Relaxed structures: Fm-3m ZrB12(110) on P-3m1 Ba3MgNb2O9(11-20)

2 cells of ZrB12(110) on 1 of Ba3MgNb2O9(11-20), with [001] along [0001]; the film is strained by −4.3% and −4.5% in the plane and +0.8% along its normal. The learned potential PET-MAD placed the film on the substrate, for up to three pairs of terminations. DFT then relaxed up to 6 Å on each side of the interface, with the rest of the substrate held and the rest of the film rigid, and the same atoms of each slab alone.

The interface (96 B, 21 Ba, 7 Mg, 14 Nb, 63 O and 8 Zr atoms), relaxed in r2SCAN+rVV10:
209
Lattice="7.0718 0 0 0 9.9798 0 0 0 44.8" pbc="T T F"
O 4.806 4.136 6.894
O 2.356 5.951 6.973
O 0.17 2.381 7.181
Ba 2.38 3.408 7.902
Nb 5.79 3.184 8.069
O 4.673 1.572 8.166
Ba 4.766 6.402 8.229
O 2.204 8.438 8.183
O 0.069 5.145 8.303
Ba 0.015 0.077 8.376
Nb 1.397 6.604 8.357
Mg 3.486 9.957 8.549
O 4.799 4.097 9.627
O 7.027 7.564 9.602
O 2.245 0.911 9.689
O 2.428 5.938 9.737
O 4.769 9.073 9.688
O 6.997 2.426 9.845
Nb 1.239 1.742 11.135
Ba 4.705 1.726 11.138
Mg 3.589 4.96 11.132
Ba 7.038 4.958 11.1
Nb 5.828 8.313 11.145
O 2.304 3.313 11.15
O 4.804 6.685 11.159
Ba 2.358 8.35 11.228
O 0.001 9.942 11.151
O 2.307 0.854 12.549
O 4.765 9.126 12.549
O 0 2.495 12.588
O 4.765 4.136 12.626
O 2.307 5.844 12.626
O 0 7.485 12.588
Ba 0 0 14.028
Mg 3.536 0 14.028
O 4.765 1.708 14.028
Ba 2.356 3.327 14.028
Nb 5.804 3.327 14.028
O 0 4.99 14.028
Nb 1.267 6.653 14.028
Ba 4.716 6.653 14.028
O 2.307 8.271 14.028
O 4.765 4.136 15.429
O 2.307 5.844 15.429
O 2.307 0.854 15.507
O 0 2.495 15.468
O 0 7.485 15.468
O 4.765 9.126 15.507
O 0 0 16.909
Nb 1.267 1.663 16.909
Ba 4.716 1.663 16.909
O 2.307 3.282 16.909
Ba 0 4.99 16.909
Mg 3.536 4.99 16.909
O 4.765 6.698 16.909
Ba 2.356 8.316 16.909
Nb 5.804 8.316 16.909
O 2.307 0.854 18.31
O 0 2.495 18.349
O 0 7.485 18.349
O 4.765 9.126 18.31
O 4.765 4.136 18.388
O 2.307 5.844 18.388
Ba 0 0 19.79
Mg 3.536 0 19.79
O 4.765 1.708 19.79
Ba 2.356 3.327 19.79
Nb 5.804 3.327 19.79
O 0 4.99 19.79
Nb 1.267 6.653 19.79
Ba 4.716 6.653 19.79
O 2.307 8.271 19.79
O 0 2.495 21.23
O 4.765 4.136 21.191
O 2.307 5.844 21.191
O 0 7.485 21.23
O 2.307 0.854 21.269
O 4.765 9.126 21.269
O 7.059 0.012 22.646
Ba 4.704 1.645 22.629
Ba 7.068 5.018 22.602
Nb 1.276 1.63 22.672
O 2.319 3.244 22.667
Mg 3.526 4.996 22.663
O 4.761 6.732 22.674
Ba 2.348 8.318 22.669
Nb 5.787 8.351 22.711
O 7.067 2.57 24.006
O 4.712 4.202 24.129
O 2.246 5.842 24.051
O 4.765 9.129 24.147
O 2.235 0.864 24.158
O 7.018 7.533 24.174
Nb 5.892 3.304 25.324
O 4.778 1.776 25.385
O 6.996 5.065 25.404
Nb 1.22 6.648 25.427
O 2.257 8.233 25.418
Ba 2.418 3.251 25.606
Mg 3.518 9.971 25.603
Ba 4.704 6.695 25.665
Ba 0.016 9.919 26.087
O 0.089 2.595 26.749
O 2.447 5.627 26.662
O 4.824 4.169 26.903
B 0.074 7.44 27.886
B 2.626 0.429 27.977
B 4.515 0.396 28.023
B 0.049 2.447 28.142
B 5.229 4.958 28.085
B 2.285 5.462 28.05
B 4.427 8.637 28.104
B 2.676 8.665 28.129
B 4.348 3.615 28.302
B 6.268 6.119 28.594
B 5.772 1.302 28.743
B 0.987 6.17 28.737
B 1.373 1.29 28.766
B 2.772 3.814 28.825
B 3.701 5.088 28.936
B 5.703 7.76 28.885
B 1.385 7.858 28.915
B 5.722 2.98 29.047
B 1.408 2.944 29.131
B 3.566 9.615 29.167
B 7.061 8.758 29.313
B 0.025 0.435 29.354
B 0.014 3.812 29.616
Zr 3.597 1.842 29.862
B 0.027 5.434 29.917
Zr 3.507 7.322 29.929
B 5.733 6.399 30.368
B 1.317 6.4 30.49
B 5.967 1.229 30.56
B 1.145 1.288 30.557
B 3.451 4.385 30.625
B 6.088 8.072 30.639
B 0.957 8.091 30.66
B 6.071 3.03 30.764
B 0.941 3.054 30.827
B 3.531 9.577 30.822
B 4.572 5.548 31.366
B 2.462 5.579 31.449
B 7.049 6.894 31.469
B 2.252 0.52 31.554
B 4.818 0.505 31.561
B 7.052 1.974 31.621
B 4.851 3.848 31.561
B 2.147 3.88 31.628
B 2.176 8.805 31.596
B 4.872 8.789 31.586
B 3.521 2.986 32.301
B 3.532 1.337 32.38
B 3.525 7.978 32.372
B 3.547 6.358 32.474
Zr 7.057 9.608 32.645
Zr 7.05 4.548 32.722
B 2.295 0.457 33.322
B 4.755 0.456 33.322
B 7.061 2.094 33.286
B 2.29 3.742 33.32
B 4.758 3.741 33.318
B 2.295 5.446 33.322
B 4.755 5.445 33.322
B 7.061 7.084 33.286
B 2.29 8.732 33.32
B 4.758 8.731 33.318
B 1.161 1.236 34.226
B 5.89 1.235 34.227
B 1.156 2.961 34.222
B 5.895 2.962 34.22
B 3.524 4.589 34.177
B 1.161 6.226 34.226
B 5.89 6.225 34.227
B 1.156 7.951 34.222
B 5.895 7.952 34.22
B 3.524 9.579 34.177
Zr 3.526 2.097 35.078
Zr 3.526 7.087 35.078
B 7.063 0.424 35.192
B 7.061 3.769 35.197
B 7.063 5.414 35.192
B 7.061 8.759 35.197
B 3.524 4.591 35.821
B 3.524 9.581 35.821
B 1.265 2.95 36.049
B 5.784 2.95 36.048
B 1.265 7.94 36.049
B 5.784 7.94 36.048
B 1.26 1.245 36.054
B 5.789 1.244 36.052
B 1.26 6.235 36.054
B 5.789 6.234 36.052
B 2.5 0.459 36.915
B 4.551 0.46 36.916
B 7.058 2.109 36.915
B 2.5 3.731 36.913
B 4.549 3.734 36.912
B 2.5 5.449 36.915
B 4.551 5.45 36.916
B 7.058 7.099 36.915
B 2.5 8.721 36.913
B 4.549 8.723 36.912
Zr 7.062 4.594 37.415
Zr 7.062 9.584 37.415
B 3.525 1.324 37.945
B 3.528 2.875 37.947
B 3.525 6.314 37.945
B 3.528 7.865 37.947

The strained slab of Fm-3m ZrB12(110) alone (96 B and 8 Zr atoms), relaxed in r2SCAN+rVV10:
104
Lattice="7.0718 0 0 0 9.9798 0 0 0 23.04" pbc="T T F"
B 0.015 1.689 6.524
B 0.016 6.679 6.524
B 2.748 0.618 6.585
B 4.357 0.616 6.584
B 0.885 3.051 6.569
B 6.216 3.05 6.578
B 2.107 4.082 6.641
B 4.99 4.079 6.635
B 2.747 5.608 6.585
B 4.356 5.606 6.584
B 0.885 8.04 6.569
B 6.217 8.04 6.576
B 2.108 9.071 6.64
B 4.99 9.069 6.636
B 1.44 1.406 7.311
B 5.665 1.403 7.313
B 1.44 6.396 7.311
B 5.665 6.393 7.312
B 3.55 4.346 7.547
B 3.551 9.336 7.547
B 0.017 0.59 7.916
B 0.021 3.917 7.896
B 0.017 5.58 7.916
B 0.02 8.906 7.896
Zr 3.554 2.121 8.37
Zr 3.554 7.111 8.37
B 1.292 1.387 9.06
B 5.815 1.386 9.061
B 1.292 6.377 9.06
B 5.815 6.376 9.06
B 0.906 3.104 9.237
B 6.202 3.104 9.235
B 0.906 8.094 9.236
B 6.202 8.094 9.235
B 3.553 4.401 9.286
B 3.553 9.391 9.286
B 2.39 0.546 10.027
B 4.716 0.545 10.028
B 2.39 5.535 10.027
B 4.716 5.535 10.028
B 0.018 1.951 10.108
B 2.161 3.837 10.112
B 4.946 3.836 10.11
B 0.018 6.941 10.108
B 2.161 8.827 10.112
B 4.946 8.826 10.11
B 3.553 3.025 10.802
B 3.553 8.014 10.802
B 3.554 1.381 10.956
B 3.554 6.371 10.956
Zr 0.018 4.577 11.224
Zr 0.018 9.567 11.223
B 0.018 2.102 11.816
B 4.787 3.749 11.849
B 0.018 7.092 11.816
B 4.787 8.739 11.849
B 2.323 0.464 11.853
B 4.784 0.463 11.853
B 2.319 3.75 11.85
B 2.323 5.454 11.853
B 4.784 5.453 11.853
B 2.319 8.739 11.85
B 3.553 4.596 12.707
B 3.553 9.586 12.707
B 1.19 1.243 12.757
B 5.919 1.243 12.757
B 1.185 2.969 12.753
B 5.924 2.969 12.751
B 1.19 6.233 12.757
B 5.919 6.233 12.757
B 1.185 7.958 12.753
B 5.924 7.959 12.751
Zr 3.555 2.105 13.608
Zr 3.555 7.095 13.608
B 0.02 0.432 13.723
B 0.018 3.777 13.728
B 0.02 5.422 13.723
B 0.018 8.767 13.728
B 3.553 4.599 14.352
B 3.553 9.589 14.352
B 1.288 1.252 14.585
B 5.818 1.252 14.583
B 1.294 2.957 14.58
B 5.813 2.958 14.579
B 1.288 6.242 14.585
B 5.818 6.242 14.583
B 1.294 7.947 14.58
B 5.813 7.948 14.579
B 2.529 0.467 15.445
B 4.58 0.468 15.447
B 0.015 2.117 15.445
B 2.529 3.739 15.444
B 4.578 3.741 15.443
B 2.529 5.457 15.445
B 4.58 5.458 15.447
B 0.015 7.107 15.445
B 2.529 8.729 15.444
B 4.578 8.731 15.443
Zr 0.019 4.602 15.946
Zr 0.019 9.592 15.946
B 3.554 1.331 16.476
B 3.557 2.882 16.478
B 3.554 6.321 16.476
B 3.557 7.872 16.478

The interface (96 B, 21 Ba, 7 Mg, 14 Nb, 63 O and 8 Zr atoms), relaxed in r2SCAN+rVV10:
209
Lattice="7.0718 0 0 0 9.9798 0 0 0 44.8" pbc="T T F"
O 4.806 4.136 6.575
O 2.356 5.951 6.654
O 0.17 2.381 6.862
Ba 2.38 3.408 7.582
O 4.673 1.572 7.847
Nb 5.79 3.184 7.75
Ba 4.766 6.402 7.91
O 2.204 8.438 7.864
O 0.069 5.145 7.984
Nb 1.397 6.604 8.038
Ba 0.015 0.077 8.057
Mg 3.486 9.957 8.23
O 4.799 4.097 9.309
O 7.027 7.564 9.284
O 2.245 0.911 9.37
O 2.428 5.938 9.418
O 4.769 9.073 9.37
O 6.997 2.426 9.526
Nb 1.239 1.742 10.816
Ba 4.705 1.726 10.819
O 2.304 3.313 10.831
Mg 3.589 4.96 10.813
Ba 7.038 4.958 10.781
O 4.804 6.685 10.84
Nb 5.828 8.313 10.826
O 0.001 9.942 10.832
Ba 2.358 8.35 10.909
O 2.307 0.854 12.229
O 4.765 9.126 12.229
O 0 2.495 12.269
O 4.765 4.136 12.308
O 2.307 5.844 12.308
O 0 7.485 12.269
Ba 0 0 13.709
Mg 3.536 0 13.709
O 4.765 1.708 13.709
Ba 2.356 3.327 13.709
Nb 5.804 3.327 13.709
O 0 4.99 13.709
Nb 1.267 6.653 13.709
Ba 4.716 6.653 13.709
O 2.307 8.271 13.709
O 0 2.495 15.149
O 4.765 4.136 15.111
O 2.307 5.844 15.111
O 0 7.485 15.149
O 2.307 0.854 15.188
O 4.765 9.126 15.188
O 0 0 16.59
Nb 1.267 1.663 16.59
Ba 4.716 1.663 16.59
O 2.307 3.282 16.59
Ba 0 4.99 16.59
Mg 3.536 4.99 16.59
O 4.765 6.698 16.59
Ba 2.356 8.316 16.59
Nb 5.804 8.316 16.59
O 2.307 0.854 17.991
O 0 2.495 18.03
O 0 7.485 18.03
O 4.765 9.126 17.991
O 4.765 4.136 18.069
O 2.307 5.844 18.069
Ba 0 0 19.471
Mg 3.536 0 19.471
O 4.765 1.708 19.471
Ba 2.356 3.327 19.471
Nb 5.804 3.327 19.471
O 0 4.99 19.471
Nb 1.267 6.653 19.471
Ba 4.716 6.653 19.471
O 2.307 8.271 19.471
O 0 2.495 20.911
O 4.765 4.136 20.872
O 2.307 5.844 20.872
O 0 7.485 20.911
O 2.307 0.854 20.95
O 4.765 9.126 20.95
Ba 4.707 1.697 22.335
Mg 3.568 4.996 22.342
Ba 7.066 5.003 22.332
Nb 5.803 8.345 22.346
Nb 1.254 1.689 22.369
O 2.324 3.28 22.356
O 4.773 6.726 22.357
Ba 2.352 8.346 22.352
O 0.012 9.948 22.36
O 7.015 2.555 23.624
O 4.751 9.16 23.744
O 2.237 0.891 23.843
O 4.798 4.19 23.755
O 2.367 5.832 23.893
O 7.046 7.484 23.942
O 4.748 1.805 25.128
Nb 5.865 3.365 25.14
Mg 3.521 0.02 25.181
O 0.049 5.029 25.159
Nb 1.299 6.628 25.212
O 2.286 8.245 25.169
Ba 2.444 3.348 25.266
Ba 4.726 6.705 25.284
Ba 6.928 9.97 25.327
O 0.25 2.348 26.174
O 4.711 4.44 26.429
O 2.253 5.818 26.804
B 4.149 9.144 27.316
B 6.802 2.602 27.46
B 5.24 3.84 27.591
B 2.73 0.019 27.885
B 0.267 7.927 27.929
B 1.162 9.283 27.9
B 5.123 2.228 27.954
B 2.134 5.076 27.972
B 5.297 8.137 28.106
B 0.863 3.879 28.233
B 6.357 6.606 28.281
B 6.522 4.873 28.411
B 6.477 9.563 28.428
B 6.304 1.273 28.465
Zr 3.034 2.919 29.06
Zr 2.862 8.003 29.116
B 0.599 2.402 29.278
B 2.861 0.439 29.604
B 5.405 3.911 29.6
B 2.788 5.376 29.608
B 0.402 7.146 29.612
B 5.251 7.176 29.616
B 5.262 2.078 29.713
B 0.378 8.885 29.727
B 0.213 4.036 29.811
B 5.391 8.884 29.755
B 1.606 1.44 30.384
B 4.151 4.644 30.499
B 1.612 6.372 30.481
B 4.054 6.352 30.465
B 4.05 1.34 30.563
B 6.449 2.841 30.607
B 4.125 9.633 30.566
B 1.524 9.722 30.602
B 1.499 4.706 30.669
B 6.397 7.906 30.7
B 2.849 3.836 31.349
B 2.817 2.216 31.395
B 2.832 7.197 31.406
B 2.823 8.824 31.395
Zr 6.352 0.47 31.713
Zr 6.379 5.476 31.699
B 1.619 1.353 32.303
B 4.008 1.362 32.346
B 6.397 2.952 32.309
B 4.059 4.623 32.313
B 1.639 6.328 32.328
B 4.028 6.348 32.319
B 6.392 7.953 32.344
B 4.043 9.612 32.34
B 1.652 4.605 32.392
B 1.625 9.614 32.371
B 5.194 2.113 33.214
B 5.195 3.832 33.213
B 5.194 7.103 33.214
B 5.195 8.822 33.213
B 2.842 0.474 33.251
B 0.496 2.117 33.251
B 0.494 3.827 33.252
B 2.842 5.464 33.251
B 0.496 7.107 33.251
B 0.494 8.816 33.252
Zr 2.862 2.975 33.941
Zr 2.862 7.965 33.941
B 6.375 1.287 34.168
B 6.374 4.66 34.168
B 6.375 6.277 34.168
B 6.374 9.65 34.168
B 2.818 0.473 34.914
B 2.818 5.463 34.914
B 5.11 2.124 34.986
B 5.112 3.824 34.99
B 5.11 7.114 34.986
B 5.112 8.814 34.99
B 0.528 2.121 35.086
B 0.525 3.826 35.089
B 0.528 7.111 35.086
B 0.525 8.816 35.089
B 1.75 1.35 35.936
B 3.888 1.384 35.879
B 1.742 4.599 35.94
B 3.892 4.562 35.884
B 1.75 6.34 35.936
B 3.888 6.373 35.879
B 1.742 9.589 35.94
B 3.892 9.552 35.884
B 6.338 2.971 35.981
B 6.338 7.961 35.981
Zr 6.304 0.48 36.482
Zr 6.304 5.47 36.482
B 2.749 2.013 37.272
B 2.751 3.935 37.271
B 2.749 7.002 37.272
B 2.751 8.925 37.271
B 5.339 2.976 37.438
B 5.339 7.966 37.438
B 1.597 0.481 37.467
B 1.597 5.47 37.467
B 4.374 1.447 37.651
B 4.374 4.507 37.658
B 4.374 6.437 37.651
B 4.374 9.497 37.658
B 3.049 0.481 38.236
B 3.049 5.471 38.236

The strained slab of Fm-3m ZrB12(110) alone (96 B and 8 Zr atoms), relaxed in r2SCAN+rVV10:
104
Lattice="7.0718 0 0 0 9.9798 0 0 0 24" pbc="T T F"
B 6.67 3.102 6.575
B 6.67 8.091 6.574
B 0.923 2.14 7.148
B 0.923 4.063 7.149
B 0.923 7.13 7.148
B 0.923 9.053 7.148
B 1.915 0.607 7.344
B 5.215 3.102 7.315
B 1.916 5.596 7.344
B 5.215 8.091 7.314
B 6.372 1.546 7.501
B 6.372 4.658 7.499
B 6.372 6.536 7.5
B 6.371 9.648 7.499
Zr 2.922 3.102 8.313
Zr 2.922 8.092 8.313
B 2.867 0.607 8.836
B 5.371 2.226 8.844
B 5.373 3.979 8.844
B 2.867 5.596 8.836
B 5.371 7.216 8.844
B 5.373 8.969 8.844
B 0.418 2.189 8.911
B 0.416 4.018 8.911
B 0.418 7.179 8.91
B 0.415 9.008 8.911
B 4.143 1.462 9.716
B 4.144 4.743 9.716
B 4.143 6.452 9.716
B 4.144 9.733 9.716
B 1.63 1.461 9.798
B 1.628 4.745 9.799
B 1.63 6.451 9.798
B 1.628 9.735 9.799
B 6.449 3.101 9.868
B 6.449 8.091 9.868
B 2.905 2.297 10.638
B 2.905 3.91 10.638
B 2.905 7.287 10.638
B 2.905 8.9 10.638
Zr 6.48 0.608 10.9
Zr 6.48 5.598 10.899
B 4.117 1.468 11.536
B 6.458 3.101 11.541
B 4.119 4.737 11.535
B 4.117 6.458 11.536
B 6.458 8.091 11.541
B 4.119 9.727 11.535
B 1.702 1.465 11.584
B 1.7 4.74 11.584
B 1.702 6.455 11.584
B 1.7 9.73 11.584
B 5.265 2.243 12.429
B 5.266 3.962 12.427
B 5.265 7.233 12.429
B 5.266 8.952 12.427
B 2.913 0.605 12.465
B 0.567 2.248 12.466
B 0.565 3.957 12.466
B 2.913 5.595 12.465
B 0.567 7.237 12.466
B 0.565 8.947 12.466
Zr 2.933 3.106 13.156
Zr 2.933 8.095 13.156
B 6.446 1.418 13.383
B 6.445 4.791 13.383
B 6.446 6.408 13.383
B 6.445 9.78 13.383
B 2.889 0.604 14.129
B 2.889 5.594 14.129
B 5.181 2.254 14.2
B 5.184 3.954 14.204
B 5.181 7.244 14.2
B 5.184 8.944 14.204
B 0.6 2.252 14.3
B 0.596 3.957 14.304
B 0.6 7.242 14.3
B 0.596 8.947 14.304
B 3.96 1.514 15.094
B 3.963 4.693 15.098
B 3.96 6.504 15.094
B 3.963 9.683 15.098
B 1.821 1.481 15.15
B 6.409 3.102 15.195
B 1.813 4.73 15.155
B 1.821 6.471 15.15
B 6.409 8.092 15.195
B 1.813 9.72 15.155
Zr 6.375 0.611 15.696
Zr 6.375 5.601 15.696
B 2.82 2.143 16.486
B 2.822 4.066 16.486
B 2.82 7.133 16.486
B 2.822 9.056 16.486
B 1.669 0.611 16.681
B 5.41 3.106 16.652
B 1.669 5.601 16.681
B 5.41 8.096 16.652
B 4.446 1.578 16.866
B 4.445 4.638 16.872
B 4.446 6.568 16.866
B 4.445 9.628 16.872
B 3.12 0.612 17.451
B 3.12 5.602 17.451

The interface (96 B, 21 Ba, 7 Mg, 14 Nb, 63 O and 8 Zr atoms), relaxed in r2SCAN+rVV10:
209
Lattice="7.0718 0 0 0 9.9798 0 0 0 44.8" pbc="T T F"
O 4.806 4.136 6.871
O 2.356 5.951 6.95
O 0.17 2.381 7.158
Ba 2.38 3.408 7.879
Nb 5.79 3.184 8.046
O 4.673 1.572 8.144
Ba 4.766 6.402 8.207
O 2.204 8.438 8.16
O 0.069 5.145 8.28
Nb 1.397 6.604 8.334
Ba 0.015 0.077 8.353
Mg 3.486 9.957 8.526
O 4.799 4.097 9.605
O 7.027 7.564 9.58
O 2.245 0.911 9.666
O 2.428 5.938 9.714
O 4.769 9.073 9.666
O 6.997 2.426 9.822
Nb 1.239 1.742 11.112
Ba 4.705 1.726 11.116
O 2.304 3.313 11.128
Mg 3.589 4.96 11.109
Ba 7.038 4.958 11.077
O 4.804 6.685 11.136
Nb 5.828 8.313 11.122
O 0.001 9.942 11.128
Ba 2.358 8.35 11.206
O 2.307 0.854 12.526
O 4.765 9.126 12.526
O 0 2.495 12.565
O 4.765 4.136 12.604
O 2.307 5.844 12.604
O 0 7.485 12.565
Ba 0 0 14.005
Mg 3.536 0 14.005
O 4.765 1.708 14.005
Ba 2.356 3.327 14.005
Nb 5.804 3.327 14.005
O 0 4.99 14.005
Nb 1.267 6.653 14.005
Ba 4.716 6.653 14.005
O 2.307 8.271 14.005
O 0 2.495 15.446
O 4.765 4.136 15.407
O 2.307 5.844 15.407
O 0 7.485 15.446
O 2.307 0.854 15.485
O 4.765 9.126 15.485
O 0 0 16.886
Nb 1.267 1.663 16.886
Ba 4.716 1.663 16.886
O 2.307 3.282 16.886
Ba 0 4.99 16.886
Mg 3.536 4.99 16.886
O 4.765 6.698 16.886
Ba 2.356 8.316 16.886
Nb 5.804 8.316 16.886
O 2.307 0.854 18.288
O 0 2.495 18.327
O 0 7.485 18.327
O 4.765 9.126 18.288
O 4.765 4.136 18.366
O 2.307 5.844 18.366
Ba 0 0 19.767
Mg 3.536 0 19.767
O 4.765 1.708 19.767
Ba 2.356 3.327 19.767
Nb 5.804 3.327 19.767
O 0 4.99 19.767
Nb 1.267 6.653 19.767
Ba 4.716 6.653 19.767
O 2.307 8.271 19.767
O 2.307 0.854 21.247
O 0 2.495 21.207
O 4.765 4.136 21.169
O 2.307 5.844 21.169
O 0 7.485 21.207
O 4.765 9.126 21.247
O 7.046 0.022 22.595
Nb 1.196 1.648 22.625
Ba 4.69 1.66 22.554
O 2.274 3.273 22.678
Mg 3.511 5.027 22.66
Ba 7.066 5.019 22.652
O 4.791 6.701 22.664
Ba 2.327 8.274 22.652
Nb 5.833 8.303 22.685
O 7.009 2.511 23.996
O 4.73 4.13 23.998
O 2.177 0.808 24.113
O 4.746 9.112 24.059
O 2.271 6.09 24.211
O 0.025 7.638 24.176
Mg 3.58 0.087 25.256
O 4.687 1.664 25.393
Ba 2.246 3.282 25.414
Nb 5.665 3.277 25.428
O 6.938 5.058 25.406
Ba 4.555 6.651 25.618
Ba 0.011 9.947 25.729
Nb 1.039 6.454 25.79
O 2.813 8.67 26.325
O 0.004 2.617 26.697
O 4.549 4.106 26.68
O 2.317 5.512 26.804
B 7.014 7.517 27.586
B 6.925 2.381 28.068
B 6.784 6.065 28.195
Zr 3.161 8.98 28.332
Zr 3.396 4.451 28.415
B 6.744 0.82 28.538
B 5.417 9.878 28.787
B 1.071 0.026 28.92
B 5.916 8.236 29.034
B 3.277 2.175 29.119
B 0.713 8.323 29.079
B 0.784 5.098 29.22
B 5.804 5.081 29.208
B 3.309 6.842 29.247
B 0.674 3.403 29.254
B 5.933 3.37 29.278
B 4.233 0.813 29.703
B 2.318 0.849 29.766
B 6.783 9.511 29.892
B 4.687 2.474 30.037
B 2.032 5.892 30.009
B 4.554 5.872 30.03
B 4.673 7.547 30.019
B 1.931 7.561 30.025
B 1.896 2.502 30.063
B 6.832 4.29 30.334
B 3.293 3.348 30.616
B 3.292 4.995 30.786
B 3.297 8.351 30.764
B 3.294 9.968 30.846
Zr 6.828 6.688 31.09
Zr 6.835 1.895 31.185
B 2.114 0.923 31.701
B 4.476 0.926 31.687
B 6.811 9.364 31.694
B 4.415 2.645 31.801
B 2.177 2.651 31.81
B 2.195 5.864 31.835
B 4.39 5.859 31.838
B 2.095 7.617 31.81
B 4.494 7.615 31.809
B 6.828 4.286 31.967
B 0.935 8.429 32.645
B 0.98 0.171 32.653
B 5.593 0.175 32.66
B 3.295 1.746 32.734
B 1.039 3.418 32.737
B 5.544 3.417 32.734
B 1.037 5.136 32.743
B 5.548 5.133 32.745
B 5.642 8.431 32.654
B 3.293 6.818 32.766
B 6.83 0.989 33.602
B 6.826 2.591 33.601
Zr 3.289 4.284 33.595
B 6.83 5.979 33.602
B 6.826 7.581 33.601
Zr 3.289 9.274 33.595
B 1.034 0.148 34.469
B 5.548 0.152 34.471
B 3.29 1.786 34.472
B 1.037 3.429 34.468
B 5.543 3.431 34.468
B 1.034 5.138 34.469
B 5.548 5.142 34.471
B 3.29 6.776 34.472
B 1.037 8.418 34.468
B 5.543 8.421 34.468
B 6.827 4.28 35.204
B 6.827 9.27 35.204
B 2.188 0.891 35.44
B 4.396 0.893 35.443
B 2.191 2.686 35.442
B 4.391 2.686 35.439
B 2.188 5.881 35.44
B 4.396 5.883 35.443
B 2.191 7.676 35.442
B 4.391 7.676 35.439
Zr 6.826 1.785 36.175
Zr 6.826 6.775 36.175
B 3.293 0.143 36.656
B 3.293 3.432 36.662
B 3.293 5.133 36.656
B 3.293 8.422 36.662
B 6.825 4.279 36.796
B 6.825 9.269 36.796
B 1.888 0.925 37.3
B 4.691 0.924 37.313
B 4.691 2.65 37.306
B 1.892 2.652 37.316
B 1.888 5.915 37.3
B 4.691 5.914 37.313
B 1.892 7.642 37.316
B 4.691 7.639 37.306
B 3.291 1.788 37.71
B 3.291 6.778 37.71
B 0.582 0.195 37.984
B 6.004 0.191 37.99
B 0.579 3.385 37.99
B 6 3.382 37.986
B 0.582 5.185 37.984
B 6.004 5.181 37.99
B 0.579 8.375 37.99
B 6 8.372 37.986

The strained slab of Fm-3m ZrB12(110) alone (96 B and 8 Zr atoms), relaxed in r2SCAN+rVV10:
104
Lattice="7.0718 0 0 0 9.9798 0 0 0 23.04" pbc="T T F"
B 6.795 0.962 6.622
B 6.818 2.508 6.607
B 6.802 5.935 6.638
B 6.809 7.493 6.611
Zr 3.269 4.22 7.033
Zr 3.267 9.26 7.036
B 0.895 0.129 7.548
B 5.638 0.121 7.542
B 0.937 5.111 7.51
B 5.601 5.103 7.506
B 3.27 1.95 7.635
B 0.723 3.446 7.622
B 5.821 3.441 7.626
B 3.27 7.007 7.639
B 0.706 8.43 7.627
B 5.833 8.424 7.629
B 2.086 0.926 8.431
B 4.452 0.924 8.43
B 2.129 5.914 8.404
B 4.41 5.912 8.402
B 1.943 2.622 8.491
B 4.598 2.619 8.492
B 1.928 7.61 8.5
B 4.611 7.608 8.502
B 6.805 4.423 8.636
B 6.804 9.383 8.668
B 3.269 0.05 9.312
B 3.27 3.412 9.268
B 3.27 5.037 9.325
B 3.269 8.398 9.253
Zr 6.806 1.776 9.386
Zr 6.806 6.794 9.437
B 2.139 0.907 10.286
B 4.4 0.907 10.286
B 2.08 2.649 10.284
B 4.459 2.649 10.284
B 6.805 4.353 10.311
B 2.134 5.903 10.277
B 4.407 5.903 10.277
B 2.085 7.643 10.286
B 4.454 7.644 10.286
B 6.805 9.331 10.334
B 0.992 0.169 11.196
B 5.547 0.17 11.198
B 3.269 1.821 11.237
B 0.954 3.438 11.179
B 5.585 3.438 11.179
B 0.988 5.162 11.189
B 5.552 5.163 11.19
B 3.27 6.809 11.234
B 0.963 8.426 11.19
B 5.575 8.426 11.19
B 6.809 1 12.083
B 6.805 2.603 12.081
Zr 3.268 4.296 12.076
B 6.809 5.99 12.083
B 6.805 7.593 12.081
Zr 3.268 9.286 12.076
B 1.016 3.44 12.949
B 5.522 3.442 12.949
B 1.016 8.43 12.949
B 5.522 8.432 12.949
B 1.013 0.16 12.95
B 5.527 0.163 12.952
B 3.269 1.797 12.953
B 1.013 5.15 12.95
B 5.527 5.153 12.952
B 3.269 6.787 12.953
B 6.805 4.291 13.685
B 6.805 9.281 13.685
B 2.166 0.902 13.921
B 4.375 0.905 13.923
B 2.17 2.698 13.923
B 4.369 2.698 13.92
B 2.166 5.892 13.921
B 4.375 5.894 13.923
B 2.17 7.687 13.923
B 4.369 7.688 13.92
Zr 6.804 1.796 14.656
Zr 6.804 6.786 14.656
B 3.272 0.155 15.137
B 3.271 3.444 15.143
B 3.272 5.145 15.137
B 3.271 8.434 15.143
B 6.803 4.291 15.277
B 6.803 9.28 15.277
B 1.867 0.936 15.78
B 4.669 0.936 15.794
B 1.87 2.664 15.797
B 4.67 2.661 15.786
B 1.867 5.926 15.78
B 4.669 5.926 15.794
B 1.87 7.654 15.797
B 4.67 7.651 15.786
B 3.269 1.8 16.191
B 3.269 6.789 16.191
B 0.561 0.206 16.465
B 5.982 0.203 16.471
B 0.557 3.397 16.471
B 5.979 3.393 16.466
B 0.561 5.196 16.465
B 5.982 5.193 16.471
B 0.557 8.387 16.471
B 5.979 8.383 16.466
